Relaxed point defects in Cu2InGaTe2Se2 (C2)

Each is one defect in a periodic cell, named by the atoms that it adds and removes. Nearby atoms may have rearranged, and its site needn't be the most stable one. Unless it was free, the lattice is the bulk crystal's, which may come from another functional.

One interstitial H atom (Cu12Ga6HIn6Se12Te12, charge +1), loosely relaxed in r2SCAN+rVV10:
49
Lattice="4.1806 -5.8718 8.353 4.1806 5.8718 8.353 -8.3229 0 8.346" pbc="T T T"
In -0.01 0.088 4.298
Cu 2.059 3.196 6.191
Ga 2.107 -2.728 6.258
Se -0.001 -1.448 6.396
Te 1.902 1.653 8.221
In -4.159 0.033 8.304
Cu -0.009 -0.033 8.334
Te 2.219 -4.227 8.389
In 4.133 0.028 8.362
Te -1.923 1.649 8.38
Se 0.051 -1.408 10.305
Se 3.885 4.596 10.289
Ga -1.992 -2.762 10.402
Cu 2.103 -2.683 10.42
Ga 1.875 3.038 10.409
Cu -2.135 3.194 10.397
H 5.018 3.522 10.404
Se -4.009 -1.355 10.549
Se 4.18 -1.422 10.542
Se -0.073 4.488 10.528
Te 1.911 -4.227 12.442
Te -2.233 1.664 12.436
In -0.02 0.011 12.521
Cu 4.139 -0.028 12.482
Te -6.057 1.624 12.537
Te 6.079 1.647 12.481
Cu -0.017 5.847 12.51
Te -1.925 -4.223 12.562
Cu -4.133 -0.031 12.556
Te 2.223 1.64 12.561
Se 4.165 -1.415 14.449
Se -4.141 -1.413 14.503
Se 0.021 4.46 14.467
Cu -2.071 -2.688 14.595
Ga 2.086 -2.748 14.591
Ga -2.067 3.167 14.551
Cu 2.08 3.182 14.588
Se 0.011 -1.422 14.72
Se -4.165 4.455 14.666
Te -2.234 -4.246 16.611
In 4.152 0.023 16.645
Te 1.927 1.649 16.615
Cu 0.001 -0.029 16.674
Te -1.929 1.646 16.676
Se -0.017 -1.419 18.631
Ga -2.08 -2.76 18.747
Cu -1.556 2.924 18.79
In 0.017 0.027 20.821
Cu -0.004 -0.007 24.939

One interstitial H atom (Cu12Ga6HIn6Se12Te12, charge -1), loosely relaxed in r2SCAN+rVV10:
49
Lattice="4.1806 -5.8718 8.353 4.1806 5.8718 8.353 -8.3229 0 8.346" pbc="T T T"
In -0.001 0.015 4.115
Cu 2.016 3.17 6.184
Ga 2.115 -2.732 6.259
Se 0.058 -1.382 6.358
In -4.294 -0.072 8.246
Te 1.919 1.639 8.235
Cu -0.051 0.006 8.339
Te 2.217 -4.185 8.424
Te -2.012 1.623 8.438
Se -0.012 -1.371 10.323
Se 4.204 4.452 10.259
Ga -2.078 -2.726 10.402
Cu 2.068 -2.62 10.436
Ga 2.122 3.125 10.374
Se 4.185 -1.4 10.526
Cu -2.074 3.105 10.53
Se 0.028 4.431 10.481
Se -4.119 -1.376 10.564
Te 1.968 -4.189 12.441
Te -1.907 -4.246 12.526
Cu 4.189 -0.043 12.498
Cu -4.049 0.075 12.498
In -0.082 0.124 12.511
Te -6.072 1.635 12.504
Te 2.266 1.618 12.505
Te 6.097 1.663 12.484
Te -2.213 1.83 12.723
Se 0.23 4.502 14.338
Se -4.142 -1.395 14.433
Cu -2.063 -2.651 14.524
Se 4.142 -1.424 14.471
Cu 2.212 3.168 14.531
Ga 2.076 -2.774 14.64
Se 0.034 -1.404 14.677
Se -4.275 4.495 14.682
Ga -1.976 3.514 15.067
H -1.849 4.525 16.341
Te -2.251 -4.144 16.577
In -4.154 0.022 16.649
Te 1.941 1.666 16.595
Cu 0.059 -0.087 16.678
In 4.18 0.034 16.661
Cu 8.322 0.018 16.655
Te -1.879 1.537 16.83
Ga -2.06 -2.723 18.735
Se 0.052 -1.441 18.667
Cu -2.01 3.187 18.793
Cu 4.239 -0.004 20.744
In 0.008 0.03 20.845

One interstitial Li atom (Cu12Ga6In6LiSe12Te12, charge -1), relaxed in r2SCAN+rVV10:
49
Lattice="4.1806 -5.8718 8.353 4.1806 5.8718 8.353 -8.3229 0 8.346" pbc="T T T"
In -0.025 0.072 4.182
Cu -4.169 0.112 4.462
Cu 2.078 3.254 6.233
Ga 2.187 -2.684 6.338
Se 0.04 -1.38 6.388
Cu 4.1 -5.828 8.345
Te 2.053 -4.329 8.323
Cu -0.007 0.056 8.339
Te 1.925 1.765 8.318
In -4.119 0.115 8.437
Te -1.891 1.798 8.358
Cu 2.034 -2.707 10.295
Se 0.009 -1.352 10.304
Se 4.163 4.507 10.331
Ga -2.041 -2.741 10.389
Se 4.14 -1.418 10.365
Cu -2.105 3.189 10.492
Ga 2.053 3.205 10.536
Se -4.12 -1.394 10.576
Se -0.03 4.186 11.301
Cu 4.215 0.046 12.208
Te 1.914 -4.186 12.4
Cu -4.212 -0.016 12.511
In -0.02 0.067 12.525
Te -2.298 1.634 12.534
Te 6.138 1.736 12.459
Te -1.938 -4.175 12.6
Te 2.283 1.615 12.598
Te -6.091 1.684 12.554
Se 4.225 -1.376 14.118
Ga 2.189 -2.645 14.477
Se -4.093 -1.371 14.461
Cu -2.018 -2.637 14.634
Ga -2.016 3.179 14.642
Se 0.068 -1.372 14.721
Li 4.174 1.176 14.709
Cu 2.163 3.118 14.705
Se -4.119 4.489 14.744
Se 0.098 4.459 14.682
Te -2.241 -4.209 16.632
In -4.159 0.135 16.61
Cu 0.092 0.032 16.687
Te 2.143 1.541 16.716
Te -1.865 1.671 16.764
In 4.181 -0.817 17.011
Ga -2.082 -2.705 18.748
Se 0.01 -1.379 18.668
Cu -2.059 3.262 18.75
In 0.02 0.044 20.887

One interstitial Li atom (Cu32Ga16In16LiSe32Te32, charge +1), relaxed in r2SCAN+rVV10:
129
Lattice="-8.3229 -11.7436 8.346 8.3229 -11.7436 -8.346 8.3484 -11.7436 8.3554" pbc="T T T"
Se 8.316 -13.156 -6.371
Ga 6.249 -14.503 -6.255
In 4.167 -17.597 -4.161
In 12.488 -17.602 -4.16
Te 10.255 -15.969 -4.23
Cu 4.163 -11.771 -4.173
Te 6.095 -10.088 -4.229
Te 6.404 -15.963 -4.1
Se 8.323 -19.033 -2.202
Se 4.16 -13.151 -2.202
Ga 6.251 -20.37 -2.083
Cu 2.084 -20.291 -2.068
Cu 10.414 -20.296 -2.081
Ga 2.085 -14.487 -2.089
Cu 6.25 -14.418 -2.081
Se 4.179 -19.032 -1.96
Se 12.508 -19.033 -1.955
Se 8.344 -13.156 -1.957
Se 4.168 -7.298 -1.952
Te 10.253 -21.855 -0.071
Te 6.101 -15.963 -0.061
Te 1.928 -10.094 -0.067
In 4.166 -23.465 0.02
Te 1.931 -21.835 -0.049
In 0.003 -17.58 0.021
Cu 4.173 -17.641 0.002
In 8.335 -17.602 0.003
Cu 12.491 -17.646 0.008
Cu 8.335 -11.769 0.008
In 4.17 -11.716 -0.003
Cu 4.15 -5.907 0.005
Cu 0.003 -0.026 0.011
In 12.52 -23.436 0.058
Te 6.415 -21.847 0.062
Te 14.76 -21.819 0.094
Te 2.247 -15.961 0.062
Te 10.57 -15.965 0.073
Te 6.411 -10.085 0.073
Te 2.23 -4.226 0.074
Se -0.002 -13.149 1.947
Se 8.332 -24.901 1.975
Se 4.165 -19.031 1.965
Se 12.484 -19.042 1.968
Se 8.33 -13.153 1.976
Se 4.156 -7.287 1.977
Cu 2.081 -26.169 2.095
Ga 6.26 -26.22 2.106
Cu 10.42 -26.173 2.084
Ga 2.098 -20.373 2.105
Ga 10.406 -20.386 2.085
Cu -2.079 -20.279 2.105
Cu 6.254 -20.301 2.084
Ga 6.26 -14.497 2.087
Cu 2.092 -14.401 2.065
Ga 2.08 -8.632 2.087
Cu -2.083 -8.547 2.088
Se 4.175 -24.907 2.214
Se 12.517 -24.913 2.223
Se 0.025 -19.023 2.222
Se 8.345 -19.034 2.208
Se 4.19 -13.15 2.205
Se 0.013 -7.289 2.211
Te 10.278 -27.706 4.118
Te 6.099 -21.84 4.109
Te 10.26 -15.96 4.112
Te 1.98 -15.938 4.107
In -0.001 -11.72 4.148
Te -2.237 -10.096 4.109
Te 6.114 -10.095 4.134
Cu 8.349 -29.374 4.236
Te 6.408 -27.716 4.234
In 0.008 -23.473 4.182
Cu 4.165 -23.513 4.178
In 8.339 -23.465 4.184
Te 10.582 -21.84 4.243
In 12.436 -17.658 4.189
Cu 0.004 -17.611 4.158
In 4.2 -17.635 4.182
Cu 8.331 -17.646 4.174
Te -2.007 -15.976 4.163
Te 6.404 -15.961 4.245
Cu 4.18 -11.755 4.161
Te 2.242 -10.099 4.245
Cu 0.003 -5.903 4.177
Te 2.24 -21.827 4.262
Se 4.164 -24.903 6.143
Se 8.332 -19.027 6.144
Se -4.194 -13.145 6.149
Se 8.339 -30.771 6.186
Se -0.007 -18.97 6.178
Li -0.076 -15.931 6.198
Cu -2.186 -14.454 6.232
Se 4.253 -13.099 6.159
Ga 6.262 -32.107 6.282
Ga 2.09 -26.244 6.267
Cu 6.257 -26.166 6.255
Ga -2.078 -20.368 6.265
Ga 6.267 -20.378 6.264
Cu 2.081 -20.267 6.273
Cu 10.418 -20.3 6.265
Ga 2.238 -14.418 6.252
Cu 6.296 -14.433 6.277
Se 8.352 -24.906 6.38
Se 4.191 -19.034 6.393
Se 0.043 -13.196 6.36
Se 8.365 -13.155 6.398
Te 6.101 -27.714 8.276
In 4.175 -23.461 8.335
Cu 8.343 -23.508 8.336
Te 1.937 -21.826 8.29
Te -2.208 -15.995 8.298
Te 6.107 -15.972 8.296
Cu 0.004 -11.8 8.335
Te 6.416 -21.834 8.422
Cu 4.166 -17.639 8.354
In 8.342 -17.609 8.357
Te 2.221 -15.971 8.394
In 0.006 -17.706 8.523
Se 4.176 -19.021 10.327
Cu 2.095 -26.163 10.434
Ga 6.264 -26.195 10.38
Se 4.185 -24.891 10.549
Ga 2.144 -20.409 10.465
Cu -2.088 -20.31 10.453
Se 0.037 -19.097 10.675
In 0.021 -23.477 12.531
Cu 4.188 -23.52 12.522
Te 2.261 -21.852 12.624
Ga 2.096 -26.256 14.624

One interstitial Zn atom (Cu12Ga6In6Se12Te12Zn), loosely relaxed in r2SCAN+rVV10:
49
Lattice="4.1806 -5.8718 8.353 4.1806 5.8718 8.353 -8.3229 0 8.346" pbc="T T T"
In 0.007 0.028 4.181
Ga 2.199 -2.711 6.228
Cu 1.823 3.072 6.23
Se 0.153 -1.382 6.388
In -4.023 -0.046 8.287
Te 1.995 1.601 8.279
Cu 0.034 -0.031 8.377
Te -1.87 1.664 8.434
Cu 3.951 -5.643 8.529
Te 2.131 -3.936 8.537
Se 4.157 4.497 10.287
Se -0.026 -1.382 10.375
Ga 2.131 3.085 10.417
Ga -2.036 -2.815 10.461
Se 4.294 -1.354 10.525
Cu -1.964 3.16 10.483
Se 0.098 4.445 10.517
Cu 2.142 -2.457 10.595
Se -4.057 -1.388 10.553
Te 6.046 1.848 12.353
Te 1.968 -4.18 12.451
Cu -4.06 0 12.533
Cu 4.259 -0.003 12.508
Te 2.283 1.581 12.545
Cu 0.127 5.797 12.501
Te -1.906 -4.39 12.57
In -0.019 0.026 12.577
Te -6.045 1.603 12.573
Te -2.161 1.734 12.57
Se 0.532 4.434 14.441
Se -4.042 -1.423 14.467
Se 4.003 -1.422 14.459
Cu -2.074 -2.805 14.567
Ga 1.993 -2.771 14.642
Cu 2.442 3.03 14.625
Se 7.243 -0.765 14.714
Ga -1.545 3.162 14.683
Se -0.057 -1.465 14.753
Zn -3.055 4.747 15.356
Te -2.182 -4.337 16.617
In -4.013 0.076 16.632
In 4.294 0.01 16.661
Te 2.009 1.572 16.662
Cu 0.121 -0.162 16.765
Te -1.715 1.58 16.805
Se 0.07 -1.537 18.709
Cu -2.016 3.32 18.652
Ga -2.046 -2.803 18.788
In -0.131 0.09 20.756

One interstitial Zn atom (Cu32Ga16In16Se32Te32Zn, charge +2), relaxed in r2SCAN+rVV10:
129
Lattice="-8.3229 -11.7436 8.346 8.3229 -11.7436 -8.346 8.3484 -11.7436 8.3554" pbc="T T T"
Se 8.31 -13.144 -6.374
Cu 8.269 -17.625 -4.153
Te 10.167 -15.902 -4.222
Te 6.096 -10.086 -4.241
Te 6.337 -15.96 -4.106
In 12.283 -17.601 -3.972
Se 8.307 -19.015 -2.195
Se 4.143 -13.15 -2.221
Ga 6.232 -20.352 -2.087
Cu 10.373 -20.306 -2.054
Cu 6.24 -14.408 -2.084
Cu 2.118 -8.504 -2.074
Se 4.153 -19.017 -1.969
Se 12.487 -19.074 -1.86
Se 8.319 -13.125 -1.947
Se 4.213 -7.241 -1.89
Te 1.9 -21.804 -0.088
Te 6.098 -15.955 -0.066
Te 1.936 -10.108 -0.1
In 12.496 -23.457 -0.002
In 4.146 -23.398 -0.024
Te 10.258 -21.836 -0.024
Cu 4.162 -17.627 -0.006
In 8.323 -17.587 0.014
Cu 8.317 -11.751 0.025
In 4.174 -11.741 -0.001
In 0.05 -5.849 -0.007
Te 6.402 -21.817 0.065
Te 14.732 -21.829 0.074
Cu 12.483 -17.634 0.066
Te 2.231 -15.955 0.052
Te 10.56 -15.959 0.083
Te 6.392 -10.068 0.086
Te 2.304 -4.235 0.084
Se 8.361 -24.85 1.996
Se 4.163 -19.013 1.957
Se 12.496 -19.019 2.023
Se 8.328 -13.156 1.972
Se -0.004 -13.149 1.969
Cu 2.07 -26.152 2.073
Cu 10.435 -26.154 2.109
Ga 14.588 -26.238 2.095
Ga 6.253 -26.073 2.092
Ga 2.09 -20.345 2.067
Cu 6.254 -20.277 2.09
Ga 10.417 -20.345 2.112
Ga -2.079 -14.477 2.09
Ga 6.255 -14.503 2.09
Cu 2.089 -14.412 2.076
Ga 1.92 -8.75 2.102
Cu -2.071 -8.553 2.087
Se 4.085 -7.297 2.112
Se 12.519 -24.886 2.206
Se 4.146 -24.848 2.184
Se 0.012 -19.017 2.154
Se 8.344 -19.011 2.222
Se 4.182 -13.154 2.205
Se -0.01 -7.26 2.22
Te 10.197 -27.725 4.097
Te 6.106 -21.816 4.116
Cu 0.025 -17.635 4.113
Te 1.95 -15.958 4.098
Te 10.277 -15.954 4.126
Te -2.237 -10.084 4.116
Te 6.12 -10.067 4.092
In 12.454 -29.334 4.186
In 0.008 -23.457 4.179
Cu 4.186 -23.497 4.174
Cu 12.512 -23.505 4.174
In 8.358 -23.4 4.204
Te 2.249 -21.838 4.204
In -4.173 -17.587 4.219
In 4.183 -17.588 4.166
Cu 8.342 -17.627 4.186
Te -1.918 -15.982 4.219
Te 6.41 -15.956 4.247
Cu -4.153 -11.778 4.186
In -0.019 -11.732 4.183
Cu 4.193 -11.75 4.152
In 8.337 -11.74 4.178
Te 6.272 -27.668 4.25
Te 10.606 -21.806 4.266
Te 2.234 -10.118 4.281
Se 0.023 -19.081 6.035
Se 8.292 -30.726 6.061
Se 4.159 -24.899 6.13
Se 8.355 -19.019 6.148
Cu -2.076 -14.341 6.144
Se 4.19 -13.127 6.124
Ga 10.429 -26.252 6.249
Cu 2.138 -20.31 6.236
Ga 2.127 -14.472 6.229
Se -4.17 -13.154 6.163
Ga 6.27 -32.124 6.262
Cu 10.386 -31.988 6.252
Ga 2.06 -26.214 6.299
Ga -2.086 -20.382 6.262
Ga 6.275 -20.353 6.269
Ga -6.243 -14.508 6.275
Cu 6.268 -14.408 6.264
Cu 6.265 -26.079 6.393
Se 8.361 -24.892 6.368
Se 4.201 -19.014 6.376
Se 0.029 -13.156 6.398
Se 8.366 -13.148 6.398
In 0.225 -17.602 8.142
Te 1.958 -21.865 8.248
In 8.356 -29.332 8.301
Te 6.106 -27.724 8.316
In 4.209 -23.477 8.346
Cu 8.343 -23.518 8.346
Cu 4.238 -17.626 8.335
Te 6.171 -15.959 8.286
Te -2.091 -15.938 8.293
Te 6.427 -21.828 8.412
Te 2.34 -15.905 8.404
Cu -0.003 -11.755 8.353
Cu 8.34 -11.761 8.359
Cu -4.027 -17.632 8.485
Se 4.214 -19.006 10.308
Cu 6.267 -32.026 10.44
Cu 2.098 -26.155 10.449
Ga 2.285 -20.497 10.425
Cu -2.056 -20.196 10.436
Se 0.125 -19.046 10.404
Zn -2.053 -17.612 10.45
Se 4.194 -24.893 10.561
Cu -0.137 -17.631 12.364
Te 2.256 -21.854 12.628

One interstitial Zn atom (Cu32Ga16In16Se32Te32Zn, charge +1, atomic moments summing to 0.7 μB), relaxed in r2SCAN+rVV10:
129
Lattice="-8.3229 -11.7436 8.346 8.3229 -11.7436 -8.346 8.3484 -11.7436 8.3554" pbc="T T T"
Se 8.316 -13.134 -6.374
Ga 6.243 -14.48 -6.26
Te 10.191 -15.912 -4.223
Te 6.101 -10.077 -4.236
Cu 8.272 -17.604 -4.147
Te 6.347 -15.93 -4.095
In 12.344 -17.591 -4.03
Se 8.31 -19.005 -2.196
Se 4.151 -13.129 -2.209
Ga 6.237 -20.345 -2.089
Cu 10.382 -20.296 -2.074
Cu 6.244 -14.39 -2.07
Cu 2.114 -8.504 -2.056
Se 4.16 -19.007 -1.976
Se 12.491 -19.053 -1.891
Se 8.33 -13.116 -1.943
Se 4.209 -7.237 -1.89
Te 1.906 -21.795 -0.088
Te 6.099 -15.949 -0.061
Te 1.921 -10.096 -0.073
Cu 8.329 -23.484 0.01
In 4.149 -23.401 -0.018
In 12.495 -23.448 -0.003
Te 10.264 -21.816 -0.035
Cu 4.164 -17.622 -0.008
In 8.327 -17.579 0.015
In 4.168 -11.705 0.008
Cu 8.33 -11.737 0.03
In 0.031 -5.835 0.007
Cu -0.004 -0.008 0.004
Te 6.403 -21.809 0.066
Te 14.734 -21.82 0.071
Cu 12.491 -17.63 0.05
Te 10.566 -15.952 0.082
Te 2.235 -15.948 0.05
Te 6.401 -10.057 0.087
Te 2.293 -4.228 0.086
Se 8.36 -24.846 1.994
Se 4.163 -19.006 1.959
Se 12.499 -19.008 2.017
Se -0.007 -13.146 1.971
Se 8.33 -13.147 1.977
Cu 2.078 -26.149 2.079
Ga 6.256 -26.098 2.092
Cu 10.435 -26.148 2.104
Cu -2.08 -20.277 2.085
Ga 2.088 -20.342 2.071
Cu 6.255 -20.271 2.092
Ga 10.421 -20.34 2.112
Ga -2.078 -14.476 2.089
Ga 6.255 -14.487 2.091
Cu 2.089 -14.407 2.076
Ga 1.907 -8.665 2.107
Cu -2.073 -8.571 2.089
Se 4.042 -7.311 2.077
Se 12.519 -24.874 2.207
Se 4.153 -24.844 2.189
Se 0.012 -19.006 2.163
Se 8.346 -19.003 2.224
Se 4.181 -13.142 2.204
Se -0.075 -7.243 2.227
Te 10.22 -27.716 4.097
Te 6.109 -21.809 4.12
Cu 0.019 -17.629 4.13
Te 1.947 -15.951 4.1
Te 10.277 -15.948 4.133
Cu 4.182 -11.732 4.149
Te -2.232 -10.091 4.122
Te 6.116 -10.055 4.092
In 12.479 -29.323 4.175
In 0.014 -23.45 4.181
Cu 4.182 -23.484 4.173
Cu 12.512 -23.493 4.176
In 8.36 -23.401 4.201
Te 2.247 -21.819 4.217
In -4.171 -17.584 4.221
In 4.182 -17.581 4.168
Cu 8.343 -17.622 4.192
Te -1.921 -15.97 4.224
Te 6.411 -15.949 4.245
Cu -4.152 -11.776 4.184
In -0.009 -11.728 4.189
Te 6.304 -27.627 4.28
Te 10.604 -21.794 4.271
Te 2.219 -10.103 4.258
Se 8.304 -30.723 6.065
Se 4.16 -24.891 6.126
Se 0.024 -19.057 6.069
Se 4.182 -13.115 6.122
Cu 10.398 -31.992 6.239
Ga 10.443 -26.238 6.245
Se 8.352 -19.008 6.159
Ga 2.121 -14.469 6.235
Cu -2.08 -14.33 6.156
Se -4.182 -13.145 6.162
Ga 6.27 -32.108 6.26
Ga 2.069 -26.212 6.293
Ga -2.079 -20.366 6.266
Cu 2.131 -20.3 6.257
Ga 6.275 -20.347 6.276
Ga -6.253 -14.495 6.283
Cu 6.263 -14.392 6.254
Cu 6.271 -26.073 6.38
Se 8.373 -24.887 6.37
Se 4.202 -19.006 6.379
Se 0.032 -13.145 6.402
Se 8.36 -13.13 6.39
In 0.172 -17.593 8.206
In 8.359 -29.329 8.303
Te 6.111 -27.714 8.311
In 4.204 -23.476 8.341
Cu 8.347 -23.517 8.348
Te 1.976 -21.853 8.27
Cu 4.238 -17.61 8.334
Te -2.107 -15.888 8.255
Te 6.163 -15.932 8.28
Te 6.426 -21.836 8.41
Te 2.324 -15.911 8.406
Cu -4.017 -17.605 8.481
Se 4.273 -18.992 10.304
Ga 2.295 -20.418 10.421
Cu -2.054 -20.198 10.436
Se 0.168 -19.058 10.444
Zn -2.058 -17.644 10.441
Cu 2.101 -26.152 10.452
Se 4.199 -24.89 10.56
Cu -0.12 -17.608 12.375
In 0.022 -23.451 12.52
Te 2.274 -21.844 12.606

One interstitial S atom (Cu12Ga6In6SSe12Te12, charge -2), loosely relaxed in r2SCAN+rVV10:
49
Lattice="4.1806 -5.8718 8.353 4.1806 5.8718 8.353 -8.3229 0 8.346" pbc="T T T"
In -0.092 0.089 4.092
Cu 2.018 3.345 6.122
Se -0.187 -1.407 6.175
Ga 2.118 -2.568 6.551
Cu 0.209 -0.014 8.218
Te 1.952 1.987 8.228
Te 2.272 -4.61 8.347
In -4.16 -0.007 8.34
In 4.071 0.005 8.3
Te -1.851 1.536 8.368
S 1.997 -1.342 8.548
Cu 2.365 -2.77 10.219
Se -0.373 -1.451 10.44
Cu -2.024 3.078 10.397
Se 4.173 4.41 10.356
Ga -2.318 -2.779 10.526
Se -4.351 -1.436 10.534
Ga 2.037 3.194 10.458
Se 4.503 -1.413 10.641
Se -0.056 4.453 10.646
Te 1.873 -4.117 12.339
Cu -0.003 -5.837 12.54
Cu -4.15 -0.051 12.471
Cu 4.234 0.028 12.509
Te 2.184 1.548 12.508
Te -2.227 1.614 12.468
Te -2 -4.289 12.611
In -0.063 -0.099 12.588
Te -6.078 1.599 12.623
Te 6.106 1.725 12.635
Se -3.997 -1.427 14.389
Se 4.05 -1.405 14.432
Cu 1.997 3.115 14.518
Se -0.014 4.453 14.468
Ga 2.059 -2.817 14.591
Cu -2.021 -2.746 14.635
Ga -2.06 3.078 14.598
Se -4.1 4.403 14.681
Se 0.023 -1.467 14.834
Te -2.216 -4.254 16.687
In 4.11 -0.107 16.719
Cu 0.032 -0.011 16.749
Te 1.947 1.665 16.659
Cu -4.017 5.679 16.685
Te -1.946 1.597 16.764
Se 0.161 -1.451 18.682
Ga -1.887 -2.783 18.846
Cu -2.164 3.067 18.839
In -0.064 0.004 20.877

One interstitial S atom (Cu12Ga6In6SSe12Te12), loosely relaxed in r2SCAN+rVV10:
49
Lattice="4.1806 -5.8718 8.353 4.1806 5.8718 8.353 -8.3229 0 8.346" pbc="T T T"
In 0.152 0.022 4.393
Cu 2.041 3.23 6.196
Ga 2.092 -2.684 6.272
Se 0.019 -1.415 6.562
Te 1.892 1.671 8.209
In -4.163 0.011 8.327
Te 2.191 -4.152 8.376
In 4.151 0.088 8.389
Te -1.926 1.626 8.396
Cu 0.019 -0.011 8.486
S 3.195 4.973 9.959
Ga 1.752 3.206 10.301
Ga -1.907 -2.744 10.421
Se 0.143 -1.422 10.397
Cu -2.269 3.135 10.417
Cu 2.177 -2.718 10.489
Se -0.294 4.498 10.521
Se 4.185 -1.383 10.566
Se -3.891 -1.339 10.579
Se 4.795 3.862 11.161
Te 2.024 -4.317 12.462
Cu 4.192 0.039 12.503
Te -2.179 1.633 12.469
Te -6.001 1.686 12.546
Te 2.283 1.755 12.459
Cu 0.018 5.836 12.498
Te -1.868 -4.208 12.582
Cu -4.109 -0.021 12.59
In 0.099 0.069 12.563
Te 6.247 1.568 12.562
Se -4.129 -1.393 14.543
Se 4.158 -1.378 14.457
Se 0.054 4.456 14.474
Ga 2.126 -2.794 14.579
Cu -2.061 -2.696 14.637
Ga -2.003 3.119 14.592
Cu 2.142 3.191 14.564
Se -4.109 4.391 14.618
Se 0.055 -1.457 14.703
Cu 8.213 -0.012 16.437
Te -2.283 -4.305 16.618
Cu 0.054 -0.045 16.623
Te 1.936 1.685 16.615
In 4.147 0.052 16.669
Te -1.866 1.617 16.718
Se -0.075 -1.441 18.571
Ga -2.131 -2.778 18.739
Cu -1.461 2.984 18.783
In 0.161 -0.061 20.782

One interstitial S atom (Cu12Ga6In6SSe12Te12, charge -1, atomic moments summing to 0.8 μB), relaxed in r2SCAN+rVV10:
49
Lattice="4.1806 -5.8718 8.353 4.1806 5.8718 8.353 -8.3229 0 8.346" pbc="T T T"
In -0.092 0.082 4.076
Cu 2.034 3.333 6.126
Se -0.175 -1.408 6.186
Ga 2.124 -2.571 6.512
Cu 0.199 -0.012 8.236
Te 1.96 1.929 8.215
Te 2.317 -4.569 8.343
In -4.155 -0.028 8.334
In 4.106 -0.014 8.305
Te -1.859 1.553 8.358
S 1.971 -1.346 8.56
Cu 2.373 -2.762 10.226
Se 4.15 4.389 10.347
Cu -2.03 3.097 10.388
Ga -2.328 -2.77 10.544
Se -4.359 -1.434 10.537
Se -0.371 -1.441 10.461
Ga 2.03 3.147 10.468
Se 4.475 -1.409 10.647
Se -0.038 4.449 10.616
Te 1.873 -4.123 12.343
Cu -0.002 -5.858 12.522
Cu -4.156 -0.052 12.473
Cu 4.227 0.013 12.535
Te 2.191 1.539 12.528
Te -2.246 1.625 12.458
Te -1.992 -4.298 12.609
In -0.076 -0.064 12.605
Te -6.088 1.596 12.616
Te 6.096 1.716 12.627
Se -4.005 -1.426 14.392
Se 4.09 -1.387 14.484
Cu 2.001 3.122 14.528
Se -0.022 4.444 14.462
Ga 2.083 -2.784 14.579
Cu -2.02 -2.74 14.619
Ga -2.068 3.07 14.599
Se -4.108 4.405 14.68
Se 0.027 -1.463 14.821
Te -2.197 -4.259 16.667
Cu 0.035 -0.019 16.744
In 4.112 -0.034 16.743
Te 1.925 1.687 16.667
Cu -3.992 5.672 16.689
Te -1.933 1.598 16.764
Se 0.126 -1.453 18.68
Ga -1.91 -2.798 18.831
Cu -2.168 3.064 18.832
In -0.063 0.008 20.87

One interstitial Mg atom (Cu12Ga6In6MgSe12Te12), relaxed in r2SCAN+rVV10:
49
Lattice="4.1806 -5.8718 8.353 4.1806 5.8718 8.353 -8.3229 0 8.346" pbc="T T T"
In 0.023 0.036 4.165
Ga 2.148 -2.778 6.229
Cu 1.944 3.101 6.238
Se 0.113 -1.428 6.344
In 4.154 -0.061 8.298
In -4.132 0.025 8.322
Cu -0.022 -0.049 8.31
Te 1.935 1.588 8.288
Te 2.25 -4.22 8.398
Te -1.9 1.667 8.446
Se 0.009 -1.538 10.192
Se 4.142 4.449 10.315
Cu 2.148 -2.676 10.415
Ga 2.089 3.077 10.428
Ga -2.101 -2.806 10.455
Cu -2.033 3.112 10.543
Se 0.041 4.425 10.513
Se -4.096 -1.409 10.574
Se 4.194 -1.409 10.555
In -0.11 -0.074 12.306
Te 1.991 -4.186 12.432
Cu -4.058 -0.007 12.52
Cu 4.189 -0.037 12.517
Te -6.036 1.607 12.539
Te 6.101 1.649 12.452
Te -1.892 -4.302 12.58
Te 2.202 1.549 12.551
Te -2.168 1.701 12.653
Se -4.118 -1.45 14.439
Se 4.129 -1.458 14.444
Se 0.421 4.626 14.4
Ga 2.061 -2.778 14.621
Cu -2.044 -2.69 14.565
Se 0.022 -1.413 14.639
Cu 2.281 3.12 14.595
Mg -0.358 2.217 14.674
Se -4.327 4.36 14.653
Ga -2.249 4.251 16.212
Te -2.214 -4.156 16.632
In 4.27 -0.065 16.64
Te 2.008 1.579 16.644
Cu 0.085 -0.135 16.687
Te -1.909 1.456 16.886
Se 0.081 -1.479 18.695
Ga -2.047 -2.725 18.788
Cu -2.039 3.221 18.78
Cu 4.279 0.001 20.737
In 0.004 -0.017 20.896
Cu 0.002 -0.025 24.958

One interstitial Mg atom (Cu12Ga6In6MgSe12Te12, charge +1, atomic moments summing to 0.7 μB), relaxed in r2SCAN+rVV10:
49
Lattice="4.1806 -5.8718 8.353 4.1806 5.8718 8.353 -8.3229 0 8.346" pbc="T T T"
Cu 0.019 0.034 0.054
In 0.008 0.112 4.134
Cu -4.135 -0.003 4.25
Ga 2.083 -2.692 6.285
Se -0.013 -1.38 6.286
Cu 2.035 3.186 6.292
Cu -0.021 0.076 8.186
Te 1.95 1.669 8.336
Te 2.296 -4.183 8.428
In 4.165 0.017 8.412
In -4.129 0.063 8.415
Te -1.907 1.704 8.508
Se 0.003 -1.646 9.828
Se 4.167 4.491 10.333
Ga -2.109 -2.725 10.457
Cu 2.12 -2.669 10.493
Ga 2.09 3.161 10.481
Se 4.212 -1.395 10.623
Se -4.126 -1.349 10.632
Cu -2.023 3.227 10.566
Se 0.048 4.513 10.62
In 0.066 -0.441 12.15
Te 6.077 1.714 12.498
Te -1.879 -4.172 12.626
Te 1.933 -4.142 12.562
Cu -4.044 0.044 12.601
Cu 4.2 -0.006 12.584
Te 2.203 1.579 12.565
Te -6.022 1.655 12.622
Te -2.07 1.669 12.611
Se -4.146 -1.376 14.541
Se 4.179 -1.393 14.54
Mg 0.038 1.439 14.564
Cu 2.144 3.136 14.634
Se -0.014 4.451 14.568
Ga 2.088 -2.682 14.738
Cu -2.079 -2.636 14.668
Ga -2.292 3.308 14.654
Se -4.312 4.599 14.776
Se 0.004 -1.347 14.858
Te -2.191 -4.196 16.684
In 4.289 0.013 16.735
Te 1.977 1.581 16.715
Te -1.962 1.753 16.817
Cu -0.037 0.002 16.871
Ga -2.035 -2.736 18.848
Se 0.049 -1.415 18.787
Cu -2.041 3.3 18.869
In 0.009 0.135 20.903
